Relaxed surfaces of ZnSnB2O6 (R-3)

Miller indices refer to the conventional cell with roughly a = 4.7 Å, c = 14.9 Å. A slab's termination, or an adsorbate's site, needn't be the most stable one. Unless it was free, the lattice is the bulk crystal's, which may come from another functional.

A (0001) slab (12 B, 36 O, 6 Sn and 6 Zn atoms), relaxed in r2SCAN:
60
Lattice="4.727 0 0 0 8.1874 0 0 0 29.2171" pbc="T T F"
Zn 0.031 8.182 7.919
O 3.926 1.611 8.281
O 3.742 6.668 8.307
O 1.857 8.064 8.27
O 1.341 2.626 8.392
B 0.001 2.776 8.386
O 1.597 5.691 8.448
B 2.364 6.763 8.362
O 4.053 3.921 8.493
Sn 2.36 1.469 9.622
Sn 0.02 5.371 9.63
O 3.332 0.027 10.761
O 0.687 1.18 10.818
O 0.649 6.989 10.816
B 4.71 8.186 10.832
O 3.063 2.904 10.898
O 1.019 4.104 10.915
B 2.39 4.108 10.889
O 3.085 5.292 10.877
Zn 0.017 2.732 12.139
Zn 2.35 6.824 12.094
O 1.66 0.176 13.376
O 3.743 1.334 13.375
B 2.367 1.357 13.385
O 1.694 2.557 13.398
O 4.022 4.282 13.399
O 1.373 5.45 13.401
B 4.724 5.466 13.392
O 4.053 6.669 13.381
Sn 0 0 14.609
Sn 2.364 4.094 14.609
O 0.674 1.518 15.836
B 0.003 2.721 15.825
O 3.354 2.738 15.816
O 0.705 3.905 15.818
O 3.033 5.631 15.819
B 2.36 6.83 15.832
O 0.984 6.853 15.842
O 3.068 8.011 15.841
Zn 2.377 1.364 17.123
Zn 4.71 5.455 17.079
O 1.642 2.896 18.34
B 2.337 4.079 18.329
O 3.708 4.083 18.302
O 1.664 5.284 18.319
B 0.017 0.002 18.385
O 4.078 1.199 18.401
O 4.04 7.008 18.399
O 1.395 8.16 18.456
Sn 4.707 2.817 19.587
Sn 2.367 6.718 19.595
O 0.674 4.266 20.724
O 3.13 2.496 20.769
B 4.726 5.412 20.831
O 3.386 5.561 20.825
O 2.87 0.123 20.948
B 2.363 1.425 20.855
O 0.985 1.519 20.91
O 0.801 6.576 20.936
Zn 4.696 0.006 21.298

A (0001) slab (6 B, 18 O, 3 Sn and 3 Zn atoms), relaxed in r2SCAN with the first 10 atoms held:
30
Lattice="4.727 0 0 -2.3635 4.0937 0 0 0 27.9472" pbc="T T F"
O -0.704 1.547 12.119
B 0 2.729 12.119
O 1.376 2.71 12.119
O -0.672 3.93 12.119
Sn 2.364 1.365 13.339
B 0 0 14.558
O 3.351 0.019 14.558
O 0.704 1.182 14.558
O 3.035 2.892 14.558
Zn 0 2.729 15.828
B 0 0 7.108
O -0.627 1.202 7.133
O 1.636 2.949 7.133
O -1.009 4.036 7.133
Sn 0 2.729 8.293
O 3.013 0.153 9.587
O 0.989 1.408 9.587
B 2.364 1.365 9.568
O 3.088 2.533 9.587
Zn 0 0 10.713
B 2.364 1.365 17.144
O 1.685 0.17 17.181
O 3.737 1.375 17.181
O 1.668 2.549 17.181
Sn 0 0 18.321
O 0.616 1.502 19.647
B 0 2.729 19.633
O -1.371 2.809 19.647
O 0.755 3.876 19.647
Zn 2.364 1.365 20.634

A (10-14) slab (8 B, 24 O, 4 Sn and 4 Zn atoms), relaxed in r2SCAN:
40
Lattice="4.727 0 0 0 7.3881 0 0 0 24.213" pbc="T T F"
O 0.793 2.927 7.148
O 3.97 6.567 7.191
B 4.647 0.111 7.833
O 1.332 0.196 7.811
B 0.055 3.794 7.895
O 3.392 3.756 7.861
Zn 2.437 5.751 8.032
Sn 2.294 2.001 8.08
O 4.007 1.081 8.667
O 0.707 4.695 8.751
O 1.664 2.286 9.981
O 3.067 5.976 9.997
Zn 4.684 1.298 10.705
O 3.731 3.206 10.709
Sn 0.019 5.013 10.682
O 0.982 6.845 10.715
B 2.357 3.198 10.752
B 2.359 6.858 10.779
O 1.663 4.09 11.523
O 3.018 0.367 11.581
O 4.073 5.335 12.632
O 0.7 1.612 12.69
B 0.005 6.233 13.434
Sn 2.345 0.69 13.531
B 0.007 2.505 13.461
O 3.36 2.497 13.504
Zn 2.407 4.405 13.508
O 1.381 6.246 13.498
O 0.699 3.417 14.232
O 4.024 7.115 14.216
O 1.656 1.007 15.462
O 3.084 4.622 15.546
Sn 0.069 3.701 16.133
Zn 4.654 7.34 16.181
B 2.309 1.909 16.318
O 3.698 1.946 16.352
O 1.031 5.507 16.402
B 2.444 5.591 16.38
O 3.121 6.524 17.022
O 1.57 2.776 17.065

A (01-12) slab (6 B, 18 O, 3 Sn and 3 Zn atoms), relaxed in r2SCAN:
30
Lattice="4.727 0 0 0 5.6779 0 0 0 27.1321" pbc="T T F"
O 1.191 4.807 8.378
B 4.632 4.783 8.773
O 3.803 0.224 9.001
O 3.993 3.588 9.157
Zn 4.641 1.806 9.97
Sn 2.392 4.618 9.951
O 1.683 2.743 10.642
O 0.855 5.646 10.888
B 2.337 2.212 11.745
O 3.413 5.022 11.739
O 3.717 2.216 11.766
B 0.062 5.033 11.818
O 1.656 1.679 12.812
O 0.695 4.409 12.875
Sn 0 2.614 13.566
Zn 2.364 5.453 13.566
O 4.032 0.818 14.257
O 3.071 3.549 14.32
B 4.665 0.195 15.314
O 1.314 0.205 15.393
O 1.01 3.012 15.366
B 2.39 3.015 15.387
O 3.872 5.259 16.244
O 3.044 2.485 16.49
Sn 2.335 0.61 17.181
Zn 0.086 3.422 17.162
O 0.734 1.639 17.975
O 0.924 5.003 18.132
B 0.095 0.445 18.359
O 3.536 0.421 18.754

A (10-17) slab (24 B, 72 O, 12 Sn and 12 Zn atoms), relaxed in r2SCAN:
120
Lattice="9.4541 0 0 -2.3635 10.7718 0 0 0 25.7357" pbc="T T F"
O 5.554 0.516 7.136
O 0.759 0.488 7.17
O 8.072 1.395 7.472
O 3.371 1.364 7.562
B 0.031 1.522 7.642
B 4.707 1.478 7.611
Zn 7.114 2.978 7.848
O 1.538 7.76 8.053
O 6.284 7.769 8.088
O 0.497 2.649 8.23
O 5.27 2.674 8.154
Sn -0.082 10.646 8.287
Sn 4.623 10.564 8.295
O -1.061 8.85 8.505
B 2.236 8.776 8.519
O 3.654 8.803 8.476
B 6.988 8.798 8.524
O 7.847 4.371 8.902
O 3.053 4.31 9.03
O 1.632 9.902 9.134
O 6.351 9.937 9.112
Zn 0.058 7.203 9.159
Zn 4.772 7.18 9.162
O 0.981 5.344 9.531
O 5.711 5.289 9.458
B 2.37 5.36 9.523
B 7.076 5.378 9.484
O 1.645 0.689 10.036
O 6.369 0.705 9.998
Sn 0.066 3.563 9.956
Sn 4.632 3.569 9.965
O 3.045 6.436 10.103
O 7.759 6.403 10.091
B 2.34 1.778 10.517
O 3.71 1.781 10.468
B 7.05 1.801 10.502
O 8.417 1.823 10.451
O 6.346 2.89 10.943
O 1.654 2.842 11.043
O 0.692 7.911 11.005
O 5.425 7.916 10.994
Zn 2.307 10.735 10.989
Zn 7.044 10.767 11.003
O -1.387 8.952 11.47
B -0.011 8.971 11.519
O 3.347 8.953 11.475
B 4.722 8.974 11.515
O -0.661 4.342 11.751
O 4.052 4.341 11.814
Sn 2.383 7.168 11.908
Sn 7.11 7.172 11.904
O 5.384 10.06 12.038
O 0.652 10.049 12.052
B 0.008 5.392 12.34
O 1.387 5.413 12.384
B 4.727 5.4 12.366
O 6.106 5.427 12.355
O 0.699 0.826 12.838
O 5.429 0.816 12.806
Zn 7.088 3.636 12.838
Zn 2.366 3.624 12.897
O -0.699 6.434 12.898
O 4.025 6.444 12.93
O 3.348 1.834 13.381
O 8.067 1.847 13.352
B -0.008 1.868 13.396
B 4.727 1.86 13.37
O 1.706 7.973 13.698
O 6.438 7.983 13.684
Sn 2.344 0.088 13.832
Sn 7.071 0.093 13.827
O 5.402 2.919 13.921
O 0.661 2.918 13.985
B 2.369 9.058 14.22
B 7.102 9.061 14.217
O -0.977 9.08 14.266
O 3.744 9.08 14.261
O 7.8 4.419 14.693
Zn 0.047 7.265 14.733
Zn 4.783 7.297 14.747
O 1.666 10.116 14.741
O 6.399 10.121 14.73
O 3.108 4.37 14.793
B 2.404 5.459 15.234
B 7.114 5.482 15.218
O 1.037 5.438 15.284
O 5.744 5.479 15.268
O 6.409 0.824 15.633
O 1.695 0.857 15.645
O 3.085 6.555 15.738
O 7.809 6.571 15.7
Sn -0.066 3.698 15.779
Sn 4.823 3.691 15.771
B 7.084 1.901 16.213
O 8.473 1.916 16.204
B 2.378 1.882 16.251
O 3.743 1.971 16.278
Zn 4.682 0.08 16.574
Zn 9.396 0.057 16.577
O 0.74 8.095 16.624
O 5.458 8.13 16.601
O 6.401 2.951 16.706
O 1.607 2.889 16.834
O -1.303 9.182 17.231
B 0.103 9.234 17.212
B 4.855 9.256 17.216
O 3.437 9.229 17.26
Sn 7.173 7.386 17.448
Sn 2.467 7.468 17.441
O -0.497 4.611 17.506
O 4.184 4.587 17.582
O 0.807 10.263 17.648
O 5.552 10.272 17.683
Zn 2.34 4.282 17.887
B -0.031 5.738 18.094
B 4.747 5.782 18.125
O 6.083 5.896 18.173
O 1.382 5.865 18.264
O 3.9 6.744 18.599
O -0.759 6.773 18.565
